Relaxed surfaces of V3GaH3 (Pm-3n)

Miller indices refer to the conventional cell with roughly a = 5.0 Å. A slab's termination, or an adsorbate's site, needn't be the most stable one. Unless it was free, the lattice is the bulk crystal's, which may come from another functional.

A (211) slab with H added as an adsorbate (8 Ga, 25 H and 24 V atoms), relaxed in r2SCAN with the first 28 atoms held:
57
Lattice="7.0368 0 0 0 8.6183 0 0 0 21.6697" pbc="T T F"
H 2.971 1.865 5.788
H 4.18 3.567 5.845
H 4.066 6.174 5.788
H 2.856 7.876 5.845
H 5.353 0.929 6.359
V 2.406 3.531 6.428
H 1.684 5.238 6.359
V 4.631 7.84 6.428
V 1.907 0.632 6.619
Ga 6.947 2.834 6.637
V 5.13 4.941 6.619
Ga 0.09 7.143 6.637
V 4.241 2.195 7.127
V 2.796 6.504 7.127
V 6.045 0.636 8.021
H 0.809 0.725 7.978
V 0.991 4.945 8.021
H 6.228 5.034 7.978
V 1.821 2.154 8.451
H 5.322 2.185 8.529
H 1.715 6.494 8.529
V 5.215 6.464 8.451
Ga 3.498 0.006 8.654
Ga 3.538 4.316 8.654
H 0.868 3.56 9.117
V 6.136 3.65 9.13
H 6.169 7.869 9.117
V 0.9 7.959 9.13
V 4.416 2.104 10.042
V 2.63 6.402 10.013
H 2.652 2.188 10.052
H 4.403 6.476 10.056
Ga 7.013 1.426 10.526
Ga 0.012 5.748 10.53
H 1.824 7.878 10.608
V 1.688 3.583 10.713
H 5.236 3.57 10.651
V 5.336 7.915 10.71
V 2.543 0.801 11.146
H 4.344 0.731 11.203
H 2.689 5.014 11.163
V 4.492 5.108 11.185
V 0.767 7.843 12.026
V 6.321 3.565 12.056
Ga 3.594 2.925 12.549
V 1.613 5.096 12.544
Ga 3.355 7.174 12.477
V 5.435 0.728 12.584
H 1.865 0.499 12.797
V 1.093 2.202 12.75
H 5.247 4.881 12.827
V 5.928 6.64 12.806
H 6.345 2.177 13.328
H 0.677 6.491 13.316
H 0.555 3.877 13.397
H 6.692 8.286 13.364
H 4.736 7.851 13.603

A (211) slab with H added as an adsorbate (8 Ga, 25 H and 24 V atoms), relaxed in r2SCAN with the first 28 atoms held:
57
Lattice="7.0368 0 0 0 8.6183 0 0 0 21.6697" pbc="T T F"
H 2.971 1.865 5.788
H 4.18 3.567 5.845
H 4.066 6.174 5.788
H 2.856 7.876 5.845
H 5.353 0.929 6.359
V 2.406 3.531 6.428
H 1.684 5.238 6.359
V 4.631 7.84 6.428
V 1.907 0.632 6.619
Ga 6.947 2.834 6.637
V 5.13 4.941 6.619
Ga 0.09 7.143 6.637
V 4.241 2.195 7.127
V 2.796 6.504 7.127
V 6.045 0.636 8.021
H 0.809 0.725 7.978
V 0.991 4.945 8.021
H 6.228 5.034 7.978
V 1.821 2.154 8.451
H 5.322 2.185 8.529
H 1.715 6.494 8.529
V 5.215 6.464 8.451
Ga 3.498 0.006 8.654
Ga 3.538 4.316 8.654
H 0.868 3.56 9.117
V 6.136 3.65 9.13
H 6.169 7.869 9.117
V 0.9 7.959 9.13
V 4.416 2.101 10.049
H 2.652 2.207 10.048
V 2.624 6.395 10.009
H 4.398 6.486 10.061
Ga 7.025 1.435 10.509
Ga 0.013 5.756 10.518
H 1.808 7.856 10.625
V 1.694 3.594 10.715
H 5.244 3.563 10.654
V 5.338 7.917 10.747
V 2.539 0.791 11.097
H 2.684 5.035 11.2
V 4.495 5.099 11.172
H 4.36 0.751 11.251
V 6.35 3.565 12.047
V 0.761 7.856 12.042
Ga 3.573 2.905 12.546
Ga 3.356 7.171 12.47
V 5.518 0.732 12.614
V 1.575 5.129 12.557
H 2.004 0.478 12.767
V 1.073 2.129 12.791
H 5.23 4.83 12.816
V 5.906 6.593 12.765
H 0.147 0.483 13.254
H 6.296 2.273 13.342
H 0.56 3.854 13.389
H 0.636 6.554 13.358
H 5.255 7.977 13.76

A (211) slab (8 Ga, 24 H and 24 V atoms), relaxed in r2SCAN with the first 28 atoms held:
56
Lattice="7.0368 0 0 0 8.6183 0 0 0 21.6697" pbc="T T F"
H 2.971 1.865 5.788
H 4.18 3.567 5.845
H 4.066 6.174 5.788
H 2.856 7.876 5.845
H 5.353 0.929 6.359
V 2.406 3.531 6.428
H 1.684 5.238 6.359
V 4.631 7.84 6.428
V 1.907 0.632 6.619
Ga 6.947 2.834 6.637
V 5.13 4.941 6.619
Ga 0.09 7.143 6.637
V 4.241 2.195 7.127
V 2.796 6.504 7.127
V 6.045 0.636 8.021
H 0.809 0.725 7.978
V 0.991 4.945 8.021
H 6.228 5.034 7.978
V 1.821 2.154 8.451
H 5.322 2.185 8.529
H 1.715 6.494 8.529
V 5.215 6.464 8.451
Ga 3.498 0.006 8.654
Ga 3.538 4.316 8.654
H 0.868 3.56 9.117
V 6.136 3.65 9.13
H 6.169 7.869 9.117
V 0.9 7.959 9.13
V 4.419 2.094 10.038
V 2.618 6.403 10.038
H 2.65 2.188 10.053
H 4.386 6.495 10.052
Ga 7.016 1.428 10.517
Ga 0.019 5.739 10.517
H 5.232 3.562 10.639
H 1.804 7.869 10.639
V 1.694 3.59 10.719
V 5.34 7.9 10.719
V 2.528 0.8 11.148
V 4.508 5.112 11.148
H 4.328 0.712 11.192
H 2.708 5.02 11.189
V 6.312 3.548 12.041
V 0.724 7.857 12.043
Ga 3.61 2.912 12.532
Ga 3.429 7.224 12.532
V 5.423 0.803 12.551
V 1.612 5.119 12.55
V 1.112 2.219 12.744
V 5.922 6.521 12.744
H 1.829 0.512 12.809
H 5.201 4.813 12.809
H 6.374 2.182 13.323
H 0.66 6.487 13.322
H 0.548 3.886 13.379
H 6.482 8.19 13.388
